Relaxed structures: I4/mcm Mo5Ge3(101) on P42/mnm TaO2(101)

1 cell of Mo5Ge3(101) on 2 of TaO2(101), with [1-1-1] along [1-1-1]; the film is strained by +3.8% and +0.7% in the plane and −1.5% along its normal. The learned potential PET-MAD placed the film on the substrate, for up to three pairs of terminations. DFT then relaxed up to 6 Å on each side of the interface, with the rest of the substrate held and the rest of the film rigid, and the same atoms of each slab alone.

The interface (18 Ge, 30 Mo, 40 O and 20 Ta atoms), relaxed in r2SCAN+rVV10:
108
Lattice="4.948 5.7118 0 -4.948 5.7118 0 0 0 38.4" pbc="T T F"
O 1.124 1.908 7.089
O -3.59 4.767 7.083
O 1.358 4.767 7.083
O 1.124 7.62 7.089
Ta 0.173 0.265 7.853
Ta -2.646 3.123 7.859
Ta 2.302 3.123 7.859
Ta 0.173 5.977 7.853
O -1.085 4.396 8.276
O -1.385 7.253 8.287
O 3.563 7.253 8.287
O -1.085 10.107 8.276
O 1.374 3.368 9.621
O -3.85 6.224 9.615
O 1.098 6.224 9.615
O 1.374 9.08 9.621
Ta -0.095 4.629 10.111
Ta -2.381 7.488 10.116
Ta 2.567 7.488 10.116
Ta -0.095 10.341 10.111
O -0.975 2.878 10.955
O -1.5 5.735 10.953
O 3.448 5.735 10.953
O -0.975 8.589 10.955
O 0.947 4.53 11.976
O -3.42 7.388 11.977
O 1.528 7.388 11.977
O 0.947 10.242 11.976
Ta 0 2.851 12.732
Ta -2.474 5.707 12.732
Ta 2.474 5.707 12.732
Ta 0 8.563 12.732
O -1.046 1.227 13.233
O -1.023 6.947 13.185
O -1.47 4.027 13.278
O -1.455 9.736 13.331
O 1.298 5.954 14.391
O 1.002 3.11 14.531
O -3.616 5.92 14.488
O 1.003 8.723 14.507
Ta -0.12 1.491 15.092
Ta -2.455 4.348 15.089
Ta 2.498 4.424 15.097
Ta -0.184 7.117 15.151
O -1.624 8.285 15.692
O -1.583 2.55 15.878
O 3.992 5.437 15.891
O -1.006 5.38 15.999
O 0.898 1.39 16.922
O -3.494 4.259 16.869
O 1.425 4.434 16.9
O 0.873 7.112 16.883
Ta 2.273 2.641 17.68
Ta 2.339 8.181 17.763
Ta 0.023 11.039 17.806
Ta -0.031 5.466 17.901
O -1.063 9.551 17.951
O 3.408 6.592 18.131
O -1.509 6.807 18.114
O -1.146 3.829 18.219
Mo 0.406 3.159 19.64
Mo -2.359 4.007 20.039
Ge 0.889 7.755 19.981
Ge 2.748 4.004 20.071
Mo -1.607 7.114 20.174
Ge -4.025 6.125 20.323
Mo 3.335 6.623 20.269
Mo 0.399 5.307 20.961
Mo -0.089 9.62 21.693
Ge -0.759 3.094 21.958
Mo 1.802 2.528 22.296
Mo -2.393 5.219 22.28
Ge 2.628 5.164 22.332
Mo 1.826 7.873 22.488
Ge -0.69 7.295 22.719
Mo -0.026 0.821 23.009
Mo 0.3 5.078 23.82
Ge 0.916 9.987 24.15
Mo -2.366 6.354 24.514
Ge 2.612 6.355 24.506
Mo -1.563 9.368 24.459
Mo -1.582 3.373 24.586
Ge 0.905 2.758 24.862
Mo 0.308 7.658 25.264
Mo -0.061 0.511 25.935
Ge -0.655 5.405 26.336
Mo 1.87 4.825 26.601
Mo -3.099 4.488 26.735
Mo -2.343 7.517 26.686
Ge 2.603 7.516 26.687
Ge -0.664 9.624 27.078
Mo -0.068 3.048 27.44
Mo 0.329 7.425 28.13
Ge -4.046 6.545 28.475
Mo 3.321 5.992 28.698
Ge -2.349 3.084 28.854
Mo -2.347 8.664 28.95
Ge 0.941 5.024 29.015
Mo -1.601 5.655 29.002
Mo 0.347 9.954 29.665
Mo -0.137 2.858 30.244
Mo 1.903 7.152 30.662
Mo -3.012 6.589 30.893
Ge -0.697 7.881 30.903
Mo 2.475 4.288 30.974
Mo -0.201 5.353 31.228
Ge 4.274 6.175 31.213
Ge -2.439 4.013 31.384

The strained slab of I4/mcm Mo5Ge3(101) alone (18 Ge and 30 Mo atoms), relaxed in r2SCAN+rVV10:
48
Lattice="4.948 5.7118 0 -4.948 5.7118 0 0 0 25.6" pbc="T T F"
Mo 0.27 3.026 7.061
Ge 2.684 4.075 7.078
Ge 0.952 7.845 7.063
Mo -2.13 3.949 7.318
Ge -4.056 6.179 7.486
Mo -1.594 7.133 7.505
Mo 3.265 6.777 7.762
Mo 0.423 5.419 8.127
Mo -0.055 9.734 8.791
Mo 1.788 2.493 9.377
Ge -0.718 3.231 9.374
Mo -2.386 5.285 9.4
Ge 2.616 5.062 9.521
Mo 1.873 7.894 9.682
Ge -0.659 7.37 9.907
Mo -0.061 0.821 10.256
Mo 0.334 5.163 10.987
Ge 0.952 10.027 11.306
Mo -2.349 6.398 11.699
Ge 2.62 6.359 11.695
Mo -1.517 9.392 11.651
Mo -1.607 3.403 11.852
Ge 0.916 2.803 12.057
Mo 0.319 7.704 12.459
Mo -0.05 0.557 13.13
Ge -0.643 5.451 13.531
Mo 1.881 4.871 13.796
Mo -3.088 4.534 13.93
Mo -2.332 7.563 13.881
Ge 2.615 7.562 13.882
Ge -0.652 9.67 14.273
Mo -0.056 3.094 14.635
Mo 0.34 7.471 15.325
Ge -4.035 6.591 15.669
Mo 3.332 6.038 15.893
Ge -2.338 3.13 16.049
Mo -2.336 8.71 16.145
Ge 0.952 5.069 16.21
Mo -1.59 5.701 16.197
Mo 0.358 9.999 16.86
Mo -0.125 2.904 17.439
Mo 1.914 7.198 17.857
Mo -3 6.635 18.088
Ge -0.685 7.926 18.098
Mo 2.486 4.333 18.169
Mo -0.19 5.398 18.423
Ge 4.285 6.22 18.408
Ge -2.428 4.059 18.579

The interface (18 Ge, 30 Mo, 40 O and 20 Ta atoms), relaxed in r2SCAN+rVV10:
108
Lattice="4.948 5.7118 0 -4.948 5.7118 0 0 0 38.4" pbc="T T F"
O 1.124 1.908 6.87
O -3.59 4.767 6.864
O 1.358 4.767 6.864
O 1.124 7.62 6.87
Ta 0.173 0.265 7.635
Ta -2.646 3.123 7.64
Ta 2.302 3.123 7.64
Ta 0.173 5.977 7.635
O -1.085 4.396 8.057
O -1.385 7.253 8.069
O 3.563 7.253 8.069
O -1.085 10.107 8.057
O 1.374 3.368 9.402
O -3.85 6.224 9.396
O 1.098 6.224 9.396
O 1.374 9.08 9.402
Ta -0.095 4.629 9.893
Ta -2.381 7.488 9.897
Ta 2.567 7.488 9.897
Ta -0.095 10.341 9.893
O -0.975 2.878 10.736
O -1.5 5.735 10.734
O 3.448 5.735 10.734
O -0.975 8.589 10.736
O 0.947 4.53 11.757
O -3.42 7.388 11.759
O 1.528 7.388 11.759
O 0.947 10.242 11.757
Ta 0 2.851 12.513
Ta -2.474 5.707 12.513
Ta 2.474 5.707 12.513
Ta 0 8.563 12.513
O -1.485 4.014 12.983
O 3.504 4.05 13.038
O -0.949 1.272 13.189
O -0.961 7 13.173
O 0.908 2.958 14.231
O -3.579 5.955 14.205
O 1.351 5.958 14.207
O 0.904 8.656 14.251
Ta 2.434 4.282 14.816
Ta -2.491 4.245 14.859
Ta -0.04 1.254 15.202
O -1.004 5.341 15.276
Ta -0.046 6.98 15.296
O 3.869 5.416 15.417
O -1.493 8.322 15.476
O -1.42 2.608 15.559
O 1.408 7.011 16.625
O 1.139 1.373 16.718
O 1.592 4.216 16.756
O -3.3 4.299 16.765
O -0.848 6.754 17.289
Ta -2.244 8.177 17.464
Ta -2.247 2.607 17.578
O -0.898 9.595 17.786
Ta 0.534 5.421 17.898
O 3.879 6.674 17.887
O -0.853 3.966 17.956
Ta -4.606 5.349 17.995
Ge -2.368 6.678 19.634
Mo 2.782 6.53 19.703
Ge 1.151 8.534 19.663
Mo -1.351 9.175 19.834
Mo -1.394 4.055 19.985
Ge 1.211 4.365 20.247
Mo -4.314 5.271 20.716
Ge -0.424 1.862 21.334
Mo 0.105 6.648 21.267
Mo 2.876 5.413 21.977
Ge -2.08 5.466 21.994
Mo -2.866 8.031 21.97
Mo 2.135 8.382 22.148
Ge -0.392 8.985 22.373
Mo 0.199 4.012 22.708
Mo -4.386 5.52 23.524
Ge 1.171 6.297 23.787
Mo -1.3 6.923 24.088
Ge -2.096 4.222 24.162
Mo 2.861 4.228 24.17
Mo 3.635 7.209 24.226
Ge 1.189 2.135 24.522
Mo 0.556 8.623 24.919
Mo 0.187 4.346 25.59
Ge -0.406 10.876 25.991
Ge -2.096 3.053 26.342
Mo -2.83 5.744 26.256
Mo -2.095 8.764 26.341
Mo 2.11 6.083 26.429
Ge -0.431 6.674 26.664
Mo 0.183 1.802 27.071
Mo 0.579 8.844 27.785
Ge 1.167 3.96 28.171
Mo -1.367 4.562 28.374
Mo 3.578 4.966 28.632
Ge 2.879 7.522 28.576
Mo -2.088 7.57 28.593
Ge -3.755 5.518 28.678
Mo 0.603 6.308 29.201
Mo 0.182 1.958 29.894
Mo -2.853 3.413 30.386
Ge -0.541 8.454 30.525
Mo 2.185 4.222 30.611
Mo -2.054 6.121 30.637
Mo 0.053 10.929 30.902
Ge -0.439 4.123 31.145
Ge 3.098 6.801 31.437
Mo 0.616 6.374 31.581

The strained slab of I4/mcm Mo5Ge3(101) alone (18 Ge and 30 Mo atoms), relaxed in r2SCAN+rVV10:
48
Lattice="4.948 5.7118 0 -4.948 5.7118 0 0 0 25.6" pbc="T T F"
Ge 1.06 8.657 6.683
Ge -2.134 6.653 6.854
Mo 2.604 6.588 7.129
Ge 1.029 4.277 7.174
Mo -1.42 9.194 7.257
Mo -1.573 3.923 7.443
Mo -4.238 5.183 8.01
Mo 0.308 6.579 8.378
Ge -0.399 1.744 8.567
Mo 2.077 2.418 9.129
Mo 2.811 5.369 9.12
Ge -2.024 5.61 9.21
Mo 2.153 8.426 9.356
Ge -0.37 8.921 9.589
Mo 0.163 4.005 9.866
Mo -4.391 5.475 10.625
Ge 1.174 6.258 11.005
Mo -1.299 6.903 11.332
Ge -2.098 4.229 11.365
Mo 2.855 4.18 11.377
Mo 3.596 7.189 11.438
Ge 1.16 2.105 11.717
Mo 0.54 8.607 12.126
Mo 0.171 4.329 12.797
Ge -0.423 10.859 13.198
Ge -2.113 3.037 13.549
Mo -2.846 5.728 13.463
Mo -2.112 8.748 13.548
Mo 2.093 6.066 13.636
Ge -0.447 6.657 13.871
Mo 0.167 1.786 14.278
Mo 0.562 8.827 14.992
Ge 1.15 3.943 15.378
Mo -1.383 4.545 15.581
Mo 3.561 4.95 15.839
Ge 2.863 7.506 15.783
Mo -2.105 7.553 15.799
Ge -3.772 5.502 15.885
Mo 0.586 6.292 16.409
Mo 0.165 1.942 17.101
Mo -2.869 3.397 17.593
Ge -0.558 8.437 17.732
Mo 2.168 4.205 17.818
Mo -2.071 6.104 17.844
Mo 0.036 10.912 18.109
Ge -0.455 4.107 18.352
Ge 3.082 6.784 18.644
Mo 0.6 6.357 18.788

The interface (18 Ge, 30 Mo, 40 O and 20 Ta atoms), relaxed in r2SCAN+rVV10:
108
Lattice="4.948 5.7118 0 -4.948 5.7118 0 0 0 38.4" pbc="T T F"
O 1.124 1.908 7.074
O -3.59 4.767 7.069
O 1.358 4.767 7.069
O 1.124 7.62 7.074
Ta 0.173 0.265 7.839
Ta -2.646 3.123 7.844
Ta 2.302 3.123 7.844
Ta 0.173 5.977 7.839
O -1.085 4.396 8.261
O -1.385 7.253 8.273
O 3.563 7.253 8.273
O -1.085 10.107 8.261
O 1.374 3.368 9.606
O -3.85 6.224 9.601
O 1.098 6.224 9.601
O 1.374 9.08 9.606
Ta -0.095 4.629 10.097
Ta -2.381 7.488 10.101
Ta 2.567 7.488 10.101
Ta -0.095 10.341 10.097
O -0.975 2.878 10.94
O -1.5 5.735 10.939
O 3.448 5.735 10.939
O -0.975 8.589 10.94
O 0.947 4.53 11.962
O -3.42 7.388 11.963
O 1.528 7.388 11.963
O 0.947 10.242 11.962
Ta 0 2.851 12.717
Ta -2.474 5.707 12.717
Ta 2.474 5.707 12.717
Ta 0 8.563 12.717
O -1.433 4.06 13.217
O -1.019 6.908 13.245
O 3.467 4.024 13.26
O 3.919 6.898 13.28
O 1.374 5.975 14.45
O 1.069 3.079 14.507
O -3.491 5.959 14.546
O 1.095 8.815 14.476
Ta -0.063 1.486 15.056
Ta -2.292 4.393 15.072
Ta 2.451 4.361 15.054
Ta -0.088 7.266 15.108
O 4.064 5.328 15.679
O -1.477 2.598 15.808
O -0.899 5.462 15.908
O -1.555 8.331 15.912
O -3.352 4.203 16.843
O 0.973 7.148 16.864
O 0.944 1.433 16.996
O 1.531 4.398 17.003
Ta -0.025 10.761 17.478
O 3.511 6.527 17.772
Ta 2.519 8.195 17.759
Ta -2.631 8.318 17.781
Ta 0.059 5.561 17.963
O -1.449 6.757 18.12
O -1.133 4.021 18.172
O -0.889 9.343 18.383
Mo 0.156 1.279 19.108
Mo 0.696 8.187 19.833
Ge 1.284 3.394 20.086
Mo -1.934 6.995 20.18
Mo -1.288 3.893 20.271
Ge 2.879 7.015 20.284
Ge -3.663 4.999 20.372
Mo 3.697 4.312 20.492
Mo 0.689 5.741 21.024
Mo 0.322 1.424 21.842
Ge -0.404 7.878 22.167
Mo -2.051 5.806 22.399
Mo 2.153 8.535 22.412
Ge 2.947 5.864 22.481
Mo 2.165 3.176 22.604
Ge -0.355 3.739 22.834
Mo 0.294 10.206 23.132
Mo 0.632 5.933 23.953
Ge -3.691 6.716 24.317
Mo -1.268 1.62 24.561
Ge 2.935 4.651 24.648
Mo -2.006 4.654 24.651
Mo -1.276 7.676 24.739
Ge 1.249 8.257 25.004
Mo 0.652 3.357 25.405
Mo 0.283 10.503 26.077
Ge -0.311 5.609 26.477
Mo -1.999 3.505 26.801
Ge 2.935 3.477 26.806
Mo 2.203 6.175 26.762
Mo -2.749 6.522 26.87
Ge -0.306 1.406 27.176
Mo 0.279 7.947 27.59
Mo 0.683 3.626 28.267
Ge -3.73 4.495 28.588
Mo 3.64 5.033 28.814
Mo -1.988 2.31 29.011
Ge -2.038 7.902 28.951
Mo -1.304 5.343 29.094
Ge 1.213 5.91 29.557
Mo 0.635 1.118 29.796
Mo 0.191 8.229 30.205
Mo 2.413 3.806 30.758
Ge -0.22 3.338 30.918
Mo -2.675 4.272 30.95
Mo 3.113 6.838 31.05
Ge -1.999 6.856 31.346
Ge -0.25 10.543 31.39

The strained slab of I4/mcm Mo5Ge3(101) alone (18 Ge and 30 Mo atoms), relaxed in r2SCAN+rVV10:
48
Lattice="4.948 5.7118 0 -4.948 5.7118 0 0 0 25.6" pbc="T T F"
Mo 0.049 1.321 6.816
Ge 2.558 6.43 6.766
Ge 1.196 3.563 7.217
Mo 0.833 8.127 7.469
Mo -1.477 3.32 7.743
Mo -2.088 7.306 7.719
Ge -3.627 4.966 7.755
Mo 3.64 4.233 7.971
Mo 0.648 5.757 8.498
Mo 0.198 1.342 9.185
Mo -2.075 5.809 9.744
Ge -0.43 7.863 9.693
Ge 2.889 5.867 9.789
Mo 2.124 8.436 9.811
Mo 2.128 3.123 10.016
Ge -0.392 3.733 10.198
Mo 0.268 10.228 10.555
Mo 0.625 5.893 11.36
Ge -3.724 6.704 11.697
Mo -1.319 1.589 11.966
Mo -2.058 4.622 12.057
Ge 2.884 4.62 12.053
Mo -1.327 7.644 12.144
Ge 1.197 8.226 12.409
Mo 0.6 3.325 12.811
Mo 0.231 10.472 13.482
Ge -0.362 5.578 13.883
Ge 2.884 3.446 14.211
Mo -2.05 3.474 14.207
Mo 2.151 6.144 14.168
Mo -2.8 6.491 14.275
Ge -0.358 1.375 14.581
Mo 0.227 7.916 14.995
Mo 0.632 3.594 15.672
Ge -3.781 4.463 15.994
Mo 3.589 5.002 16.219
Ge -2.089 7.871 16.357
Mo 2.908 7.991 16.416
Mo -1.356 5.312 16.5
Ge 1.162 5.879 16.963
Mo 0.583 1.087 17.201
Mo 0.14 8.198 17.61
Mo 2.361 3.775 18.164
Ge -0.272 3.307 18.323
Mo -2.727 4.241 18.355
Mo 3.062 6.806 18.456
Ge -2.051 6.824 18.751
Ge -0.302 10.512 18.796
